Relaxed structures: amorphous Hf57Lu38Al5 oxide

A learned potential made each cell by melting and quenching, and DFT then relaxed it at 0 K.

A cell of the glass, with its volume free (Al2Hf21Lu14O66), relaxed in r2SCAN+rVV10:
103
Lattice="10.899 0 0 0 10.899 0 0 0 10.899" pbc="T T T"
Hf 9.189 8.409 0.132
Hf 0.512 0.052 0.197
O 5.212 10.562 0.283
Hf 2.065 7.957 0.386
O 5.109 4.007 0.587
Lu 7.386 0.583 0.717
O 7.932 2.724 0.669
O 4.19 8.125 0.831
O 1.811 6.062 0.928
O 9.844 0.945 1.03
Hf 3.174 3.068 1.153
O 0.163 8.887 1.207
Hf 9.801 2.945 1.349
O 10.224 5.133 1.256
Hf 5.012 6.193 1.416
O 1.927 0.748 1.556
O 1.179 3.372 1.711
O 6.891 5.572 1.788
Lu 3.685 10.329 1.796
O 8.381 7.778 1.898
Hf 6.643 3.519 2.004
O 6.019 1.617 2.086
O 3.531 4.865 2.215
O 2.354 8.611 2.41
Hf 8.807 5.945 2.567
O 7.801 10.508 2.613
O 8.573 3.893 2.778
Hf 1.306 5.284 2.76
O 3.612 2.325 2.959
O 5.239 7.186 3.095
O 10.729 6.621 3.242
Hf 0.445 8.616 3.338
Lu 6.799 8.775 3.258
Lu 1.377 1.768 3.452
O 10.094 2.111 3.501
O 4.895 9.996 3.525
O 0.491 10.62 3.777
O 6.083 3.874 3.934
Lu 9.227 0.16 4.125
O 2.42 6.19 4.107
Lu 5.446 1.297 4.156
O 1.546 3.852 4.31
Lu 3.8 4.265 4.323
O 9.44 8.802 4.318
Lu 3.618 7.872 4.439
O 8.187 5.834 4.514
Lu 8.737 3.232 4.867
O 7.58 1.387 5.033
O 1.64 8.692 4.967
O 2.553 0.974 5.121
O 6.865 8.471 5.38
O 4.649 2.786 5.668
O 4.487 6.055 5.705
Hf 8.86 7.435 5.744
Hf 1.29 10.462 5.844
Lu 6.402 5.058 5.872
O 10.364 0.199 6.129
O 10.585 6.453 6.088
O 5.121 0.317 6.214
Lu 1.008 4.637 6.304
O 10.141 3.504 6.435
Al 3.616 1.615 6.533
O 3.852 8.57 6.72
O 7.53 3.515 6.817
Hf 5.856 9.424 6.828
O 7.721 6.295 7.034
O 2.278 3.054 7.123
Lu 6.818 1.515 7.226
O 2.074 6.284 7.425
O 9.448 8.363 7.436
O 2.543 0.405 7.528
O 7.431 10.362 7.513
Hf 3.996 6.655 7.626
O 1.059 9.127 7.579
Hf 0.186 7.235 7.904
Lu 9.51 10.532 7.998
O 5.338 5.221 8.16
O 8.843 1.653 8.257
O 4.434 2.01 8.255
Hf 9.246 3.548 8.293
O 5.917 7.9 8.274
O 10.773 5.158 8.442
Hf 2.797 9.517 8.463
O 4.768 10.152 8.766
Hf 2.356 2.288 8.938
Hf 7.227 6.334 8.951
O 7.661 4.416 9.311
O 3.42 7.747 9.359
O 0.84 1.189 9.524
Lu 5.72 3.547 9.494
O 6.483 1.504 9.624
Al 4.907 0.766 9.725
O 8.911 6.91 9.833
O 0.653 7.215 9.928
O 10.038 9.883 9.962
O 2.223 3.934 10.124
O 10.237 3.427 10.227
Hf 5.473 8.707 10.205
Hf 0.516 5.08 10.397
O 2.256 9.838 10.416
O 5.947 6.718 10.549
O 3.67 1.75 10.568
O 7.4 9.282 10.661

A cell of the glass, with its volume free (Al2Hf21Lu14O66), relaxed in r2SCAN+rVV10:
103
Lattice="11.0412 0 0 0 11.0412 0 0 0 11.0412" pbc="T T T"
O 10.945 6.579 0.258
O 9.115 8.747 0.411
O 2.392 0.771 0.463
Hf 6.183 0.173 0.591
O 1.318 9.163 0.655
O 10.907 3.965 0.768
O 5.084 4.125 0.95
Hf 0.798 2.208 1.04
Hf 4.205 5.932 1.228
O 6.774 9.305 1.209
Hf 9.5 5.411 1.289
O 7.758 4.403 1.358
O 3.595 7.888 1.352
O 4.389 10.166 1.415
O 7.859 1.146 1.48
O 5.13 1.581 1.708
O 2.621 2.723 2.025
Al 8.381 8.777 2.066
O 5.824 6.763 2.176
O 8.513 6.981 2.247
Lu 6.653 2.988 2.447
Lu 3.312 0.634 2.455
Hf 2.065 8.691 2.511
Hf 5.216 8.756 2.62
O 3.002 5.328 2.771
O 0.136 1.459 2.879
O 9.469 9.915 2.896
Hf 9.18 0.962 2.97
O 10.359 4.994 3.124
O 0.687 7.636 3.37
O 8.525 2.776 3.517
Al 7.087 6.67 3.506
O 7.126 8.532 3.503
O 1.728 10.394 3.487
Hf 3.547 3.535 3.641
O 5.422 3.75 3.942
O 3.633 8.43 3.871
O 5.45 10.473 3.922
Lu 1.193 5.634 4.015
O 7.812 5.37 4.439
O 3.132 1.51 4.459
Lu 10.605 9.032 4.571
O 8.182 0.43 4.655
Hf 9.376 4.148 4.757
O 5.697 6.789 4.827
Hf 1.041 1.214 5.009
O 2.274 3.902 5.11
Hf 7.158 9.796 5.128
O 10.469 2.275 5.29
O 8.734 8.483 5.371
Lu 4.162 10.911 5.635
O 10.925 5.16 5.74
O 2.368 6.597 5.665
Hf 4.129 7.652 5.756
O 0.288 10.616 5.931
Lu 6.462 5.256 6.268
O 5.548 9.227 6.297
O 2.896 9.347 6.401
O 8.358 3.589 6.485
O 11.03 7.929 6.5
Lu 8.88 1.341 6.579
O 4.938 3.602 6.599
O 1.816 1.737 6.884
Hf 3.023 3.411 7.026
O 8.03 10.226 6.999
O 5.258 0.796 7.099
Hf 0.939 6.165 7.11
O 8.211 6.416 7.188
O 4.74 6.477 7.325
Hf 8.881 8.278 7.412
Hf 1.236 9.285 7.486
O 2.306 4.921 8.068
O 7.508 1.505 8.214
Hf 5.765 2.506 8.19
O 10.132 1.395 8.331
Lu 8.845 4.74 8.357
Lu 6.234 10.273 8.396
O 6.595 4.424 8.497
O 1.998 7.596 8.453
O 10.802 5.509 8.615
O 3.768 2.562 8.736
O 10.422 8.863 8.749
O 7.395 8.444 8.751
Lu 1.086 1.374 9.02
O 1.754 10.437 9.009
Hf 3.934 6.82 9.089
O 4.569 8.644 9.421
Hf 8.809 1.421 9.894
O 4.849 0.248 10.094
O 8.594 3.358 10.054
Lu 1.056 4.998 10.226
O 7.529 10.899 10.165
O 6.064 2.524 10.273
O 1.736 2.967 10.333
O 8.305 5.937 10.4
O 5.511 6.234 10.433
Hf 6.745 4.452 10.601
O 2.958 5.837 10.65
Lu 7.159 7.727 10.631
Lu 3.201 9.914 10.578
Hf 10.823 8.437 10.667
O 10.617 1.139 10.9
Lu 3.91 2.417 10.929

A cell of the glass, with its volume free (Al2Hf21Lu14O66), relaxed in r2SCAN+rVV10:
103
Lattice="11.1947 0 0 0 11.1947 0 0 0 11.1947" pbc="T T T"
O 5.425 9.173 0.009
Lu 9.847 9.224 0.088
Hf 4.621 2.495 0.27
O 6.592 2.482 0.565
Hf 8.017 0.811 0.696
O 3.019 9.792 0.807
Hf 10.837 2.948 1.109
O 0.505 9.569 1.173
O 3.561 3.751 1.384
O 10.298 4.897 1.39
O 8.515 7.97 1.42
Hf 4.794 10.612 1.4
O 0.997 1.335 1.515
O 9.182 2.22 1.569
Hf 8.514 6.02 1.649
O 3.966 1.232 1.798
O 9.33 10.735 1.793
Lu 1.966 8.061 1.922
O 6.735 10.969 1.925
O 1.849 5.786 2.241
O 4.168 7.451 2.359
O 6.886 5.195 2.467
Lu 3.84 5.368 2.662
Lu 2.44 2.456 2.787
Lu 8.051 9.476 2.894
Lu 11.183 10.924 2.871
O 0.388 3.316 3.078
Hf 0.104 5.411 3.146
O 4.455 9.957 3.368
O 9.256 5.811 3.53
O 0.454 7.372 3.583
O 6.919 7.771 3.828
O 1.74 9.823 3.824
Hf 4.925 8.076 4.084
O 10.117 9.495 4.206
O 3.142 4.074 4.258
Hf 7.488 4.909 4.409
O 10.333 0.901 4.56
O 2.548 1.33 4.566
O 3.384 7.007 4.911
O 7.73 9.939 5.018
Hf 3.323 10.718 5.012
Hf 0.67 8.603 5.143
O 8.668 3.504 5.204
O 5.94 3.86 5.189
O 0.233 4.841 5.19
O 5.119 0.809 5.341
Lu 10.654 2.817 5.297
Lu 4.017 2.618 5.65
Lu 2.284 5.404 5.838
Hf 7.524 7.91 5.841
O 4.871 9.431 5.816
Hf 9.52 10.779 5.777
O 8.11 6.013 5.979
O 5.695 7.132 5.965
O 2.477 9.16 6.212
O 7.963 0.934 6.378
O 0.223 10.245 6.409
Hf 6.381 10.822 6.35
O 0.903 7.023 6.473
Lu 10.174 6.028 6.573
O 9.606 8.2 6.573
Lu 7.101 2.864 6.71
Hf 4.045 7.812 7.046
O 3.09 0.274 7.087
O 2.467 3.44 7.076
O 7.193 9.135 7.343
O 3.788 5.806 7.434
O 10.731 2.522 7.498
O 4.949 2.615 7.702
Hf 1.622 10.056 7.901
O 9.43 10.704 7.959
Al 9.728 8.963 8.186
O 7.56 4.059 8.313
O 5.883 11.133 8.282
O 2.515 8.188 8.521
Hf 3.861 4.225 8.634
O 10.345 5.851 8.623
Hf 4.172 0.818 8.735
Hf 1.183 2.87 8.699
O 0.965 0.763 8.845
O 5.019 8.154 8.775
O 0.107 9.016 9.01
Hf 9.983 1.092 9.099
O 1.967 4.745 9.265
O 8.689 8.093 9.377
Lu 6.75 9.364 9.447
Lu 1.056 6.809 9.516
O 2.942 10.475 9.518
O 3.138 2.409 9.693
Al 9.361 6.507 9.902
O 8.419 2.009 9.998
O 5.274 4.084 10.115
Hf 7.328 3.744 10.179
O 11.142 2.815 10.286
Hf 3.671 8.672 10.29
O 8.075 10.505 10.601
O 10.497 0.142 10.707
O 4.882 0.626 10.687
O 8.226 5.458 10.809
O 10.613 7.116 10.966
O 2.463 7.324 11.077
Lu 1.416 11.136 11.099

A cell of the glass, with its volume free (Al2Hf21Lu14O66), relaxed in r2SCAN+rVV10:
103
Lattice="10.8861 0 0 0 10.8861 0 0 0 10.8861" pbc="T T T"
O 4.158 4.917 0.086
Lu 7.22 8.881 0.19
O 1.743 0.325 0.494
O 1.709 6.15 0.471
O 0.285 8.718 0.542
O 6.008 2.387 0.75
Hf 3.276 9.949 0.939
O 6.738 10.858 0.875
O 9.931 0.342 0.976
O 2.653 2.549 0.95
Lu 6.145 4.481 0.996
O 9.722 3.092 1.065
Lu 8.029 1.662 1.283
Hf 0.584 1.972 1.307
O 9.612 6.106 1.386
Hf 2.756 4.557 1.459
O 3.698 7.97 1.495
O 8.804 8.865 1.808
O 0.912 3.801 2.1
Lu 1.642 7.419 2.211
O 4.409 0.003 2.265
O 6.199 8.561 2.276
O 7.676 3.727 2.434
O 1.891 9.702 2.537
Hf 10.415 9.817 2.46
O 6.243 6.01 2.559
Hf 10.009 4.592 2.71
O 4.273 3.857 2.771
Lu 8.065 7.122 2.778
O 3.17 6 2.994
O 0.285 0.946 3.092
Lu 3.638 1.824 3.061
Hf 4.828 7.327 3.129
Lu 6.294 10.475 3.249
O 7.983 1.023 3.309
O 0.636 5.834 3.391
O 0.391 8.361 3.78
Hf 7.311 2.778 4.144
O 9.554 3.188 4.159
O 9.408 10.09 4.226
O 5.499 1.84 4.263
O 9.175 5.906 4.312
O 3.715 8.52 4.434
O 2.361 3.041 4.459
Hf 3.532 4.631 4.643
O 7.404 8.078 4.631
Hf 2.062 9.734 4.599
Hf 9.97 1.164 4.772
O 3.171 0.553 4.925
O 4.966 6.19 5.093
Hf 0.261 6.69 5.128
Al 8.675 9.008 5.384
O 7.301 4.16 5.535
O 5.756 10.364 5.533
O 8.283 1.799 5.825
O 2.28 5.779 5.763
Lu 7.101 6.243 5.843
O 0.644 10.817 5.759
O 9.848 7.943 6.105
O 1.682 8.309 6.096
Hf 4.881 1.144 6.168
O 10.779 2.364 6.189
Lu 1.908 1.953 6.278
O 4.242 3.33 6.3
Hf 9.244 3.895 6.295
Lu 3.647 7.411 6.422
O 10.87 5.161 6.53
O 8.195 10.006 6.71
O 8.45 5.526 7.431
Lu 0.151 9.208 7.403
Hf 6.323 9.551 7.416
O 6.695 7.629 7.463
O 3.364 0.856 7.605
O 4.276 9.134 7.62
O 6.157 1.009 7.749
Lu 8.388 0.968 7.904
O 9.215 2.981 8.045
O 5.801 5.263 8.064
Hf 1.16 5.414 8.108
O 2.118 3.534 8.215
Hf 4.23 4.159 8.152
O 3.152 6.051 8.333
O 0.554 7.32 8.692
Al 3.304 10.116 8.719
O 1.532 10.441 8.745
O 9.775 10.391 8.764
Hf 7.353 6.235 8.976
O 4.624 2.677 9.344
O 6.744 10.076 9.301
O 10.74 4.975 9.633
Lu 2.573 1.832 9.688
O 8.004 1.782 9.934
Hf 9.376 3.458 9.932
O 8.732 7.527 9.928
O 4.082 0.219 10.132
Hf 5.944 1.13 10.051
O 0.271 1.919 10.091
O 3.111 8.892 10.052
Hf 0.123 10.556 10.246
O 7.77 4.668 10.285
Lu 3.871 6.961 10.277
O 6.024 7.142 10.366
Hf 10.521 6.904 10.541

A cell of the glass, with its volume free (Al2Hf21Lu14O66), relaxed in r2SCAN+rVV10:
103
Lattice="11.0792 0 0 0 11.0792 0 0 0 11.0792" pbc="T T T"
O 3.365 1.708 0.249
Lu 7.022 10.008 0.213
O 9.493 2.351 0.332
O 3.421 10.154 0.284
O 5.56 8.354 0.41
Hf 10.74 0.423 0.508
O 6.709 1.055 0.475
Hf 1.87 3.008 0.495
Hf 2.01 8.612 0.637
O 4.641 5.677 0.82
O 8.61 6.332 0.774
O 0.785 6.935 0.81
O 0.25 4.308 0.894
O 7.399 3.627 1.03
Hf 9.262 4.448 1.204
Hf 7.985 1.808 1.834
Hf 3.042 0.373 1.881
O 1.245 1.344 1.879
Hf 5.222 7.209 1.923
O 3.07 7.413 2.114
O 7.766 9.332 2.092
O 2.458 3.869 2.214
O 9.691 0.519 2.267
O 1.881 9.756 2.343
Lu 8.807 7.539 2.441
Lu 1.441 5.787 2.625
O 10.152 5.658 2.84
O 4.232 1.628 2.859
O 9.376 3.148 2.96
O 6.923 6.605 2.974
O 7.127 0.99 3.366
O 5.442 4.397 3.521
O 4.856 8.527 3.539
O 10.157 8.783 3.512
Lu 11.002 1.654 3.72
Hf 3.782 3.522 3.732
Hf 2.84 8.688 3.796
Lu 8.496 10.38 3.959
O 1.375 7.34 4.245
Al 6.529 5.481 4.269
O 3.152 10.685 4.319
O 2.948 5.297 4.407
Hf 9.755 4.532 4.489
Lu 5.396 0.836 4.609
O 0.461 3.551 4.726
O 7.783 4.464 4.97
O 9.568 0.862 5.055
Hf 10.821 8.157 5.246
O 6.734 10.073 5.168
O 4.032 2.427 5.397
O 9.883 6.373 5.425
O 5.973 6.674 5.473
Hf 5.402 8.7 5.571
O 1.017 1.116 5.669
O 3.404 8.141 5.763
O 9.394 9.37 5.908
O 6.752 1.695 6.193
Hf 2.643 6.192 6.166
O 0.977 9.653 6.247
O 4.637 10.654 6.383
Hf 2.612 10.965 6.39
O 9.762 3.779 6.507
Hf 10.292 11.021 6.711
Hf 0.823 2.883 6.763
Hf 7.676 3.285 6.751
O 2.296 4.258 6.855
O 0.938 6.956 6.937
O 5.97 4.27 7.002
Lu 4.151 3.122 7.46
Lu 10.173 5.74 7.487
Hf 6.085 6.24 7.477
O 5.891 8.366 7.506
Lu 6.421 11.073 7.591
O 2.566 1.535 7.717
O 8.056 5.898 7.841
O 3.98 6.144 7.761
O 10.627 1.668 7.862
O 8.51 11.017 7.865
O 2.907 9.893 8.302
Lu 1.191 8.563 8.449
O 10.684 9.861 8.452
O 5.295 1.617 8.609
O 0.25 4.15 8.581
O 8.039 2.875 8.758
O 10.603 7.016 9.231
Al 9.128 10.014 9.167
Hf 10.003 2.792 9.45
Lu 4.708 8.557 9.359
Lu 3.659 0.495 9.538
O 4.742 3.907 9.541
O 5.911 6.558 9.514
O 5.594 10.398 9.542
O 8.046 8.776 9.734
Lu 8.175 6.717 9.867
O 2.742 7.544 9.992
Hf 4.041 5.618 10.06
Lu 6.398 2.715 10.219
O 9.557 4.75 10.191
O 0.626 1.823 10.392
O 2.244 4.657 10.376
Hf 0.436 5.626 10.383
O 9.101 10.95 10.639
O 0.609 9.805 10.996

A cell of the glass, with its volume free (Al2Hf21Lu14O66), relaxed in r2SCAN+rVV10:
103
Lattice="11.028 0 0 0 11.028 0 0 0 11.028" pbc="T T T"
Hf 4.287 8.237 0.076
Hf 7.488 10.496 0.124
O 9.9 2.105 0.258
O 6.135 7.28 0.305
O 7.106 1.43 0.508
O 6.542 4.101 0.488
Lu 10.825 8.546 0.653
O 0.413 10.648 0.745
O 5.534 10.216 0.768
O 9.008 4.365 0.986
Hf 7.437 5.831 0.983
Al 10.378 5.584 1.073
O 8.836 9.636 1.204
O 2.764 3.817 1.262
O 9.258 6.919 1.427
Al 2.538 2.138 1.614
O 4.07 1.178 1.848
O 1.427 7.118 1.782
O 4.447 5.701 1.943
O 3.946 8.504 2.035
Hf 2.436 5.461 2.374
Lu 9.95 2.991 2.47
O 0.144 4.874 2.466
O 1.117 2.106 2.666
Hf 4.798 10.373 2.726
Lu 0.378 0.018 2.905
O 6.923 6.087 2.898
O 6.384 8.929 3.009
O 10.888 8.987 2.957
Lu 8.728 8.378 3.1
Hf 5.202 7.222 3.198
O 2.595 10.477 3.293
O 9.642 1.126 3.419
Lu 1.98 8.338 3.452
O 3.38 6.684 3.976
O 6.042 0.265 4.118
O 2.023 4.515 4.117
O 8.903 4.057 4.183
O 9.067 6.741 4.542
O 4.335 9.219 4.467
Lu 10.776 5.497 4.632
O 8.242 9.575 4.74
O 3.491 1.685 4.782
Hf 7.54 5.5 4.827
Lu 1.551 2.597 4.915
O 0.93 7.258 4.972
Lu 8.605 0.534 5.135
Lu 5.495 2.171 5.127
O 5.63 4.305 5.123
O 6.223 7.31 5.084
O 1.076 0.492 5.17
Hf 6.312 9.366 5.296
Hf 3.165 10.791 5.302
Lu 3.567 5.209 5.537
O 0.019 3.803 6.087
O 7.356 1.927 6.214
O 2.111 9.471 6.377
O 4.919 10.537 6.521
O 9.957 1.148 6.681
O 2.574 3.426 6.682
O 7.855 4.923 6.748
Hf 0.986 7.786 6.879
O 2.144 5.949 7.029
O 10.544 9.297 6.978
O 7.47 10.283 7.013
Hf 0.532 0.035 7.125
Lu 9.115 3.181 7.058
O 4.779 6.015 7.068
O 5.021 2.329 7.324
O 10.775 6.238 7.354
Lu 6.04 4.283 7.6
O 2.551 0.58 7.656
Hf 0.924 4.382 7.864
O 8.242 7.568 7.94
Hf 6.647 0.88 7.977
Lu 3.649 9.751 8.236
Hf 3.157 2.441 8.373
Hf 8.966 9.521 8.417
O 2.274 8.022 8.462
Hf 3.5 6.363 8.597
O 1.04 2.404 8.723
O 7.45 2.793 8.743
O 10.043 4.219 8.706
Hf 9.714 6.341 9.047
O 4.848 8.092 8.997
O 10.796 10.863 9.008
O 2.767 4.439 9.062
O 5.255 0.107 9.165
Hf 6.688 7.232 9.189
O 8.17 0.281 9.324
O 5.452 5.458 9.32
O 10.091 8.308 9.631
O 7.382 9.02 9.79
O 4.417 2.506 10.018
O 8.002 5.875 9.994
Hf 0.345 1.099 10.401
O 3.298 9.914 10.429
O 11.015 6.031 10.566
Hf 8.022 2.916 10.7
O 3.374 6.56 10.678
Hf 4.271 0.649 10.871
O 2.274 1.407 11.021
Lu 4.435 4.527 11.023
